Relaxed crystal structures

Li2FeO3 (C2/m), relaxed in r2SCAN+U:
{"group": "C2/m", "cell": {"a": 9.129, "b": 3.932, "c": 2.886, "beta": 105.26}, "sites": [["Li", "4i", 0.3359, 0, 0.3401], ["Fe", "2a", 0, 0, 0], ["O", "2b", 0, 0.5, 0], ["O", "4i", 0.1476, 0, 0.6675]]}

Ni3FeO4 (C2/m), relaxed in r2SCAN+U:
{"group": "C2/m", "cell": {"a": 5.146, "b": 2.993, "c": 9.975, "beta": 101.31}, "sites": [["Ni", "2a", 0, 0, 0], ["Ni", "4i", 0.2391, 0, 0.7547], ["Fe", "2d", 0, 0.5, 0.5], ["O", "4i", 0.1425, 0, 0.3673], ["O", "4i", 0.3805, 0, 0.1225]]}

Li2FeO3 (C2/m), relaxed in r2SCAN:
{"group": "C2/m", "cell": {"a": 9.043, "b": 3.956, "c": 2.846, "beta": 105.36}, "sites": [["Li", "4i", 0.3381, 0, 0.3467], ["Fe", "2a", 0, 0, 0], ["O", "2b", 0, 0.5, 0], ["O", "4i", 0.1461, 0, 0.664]]}
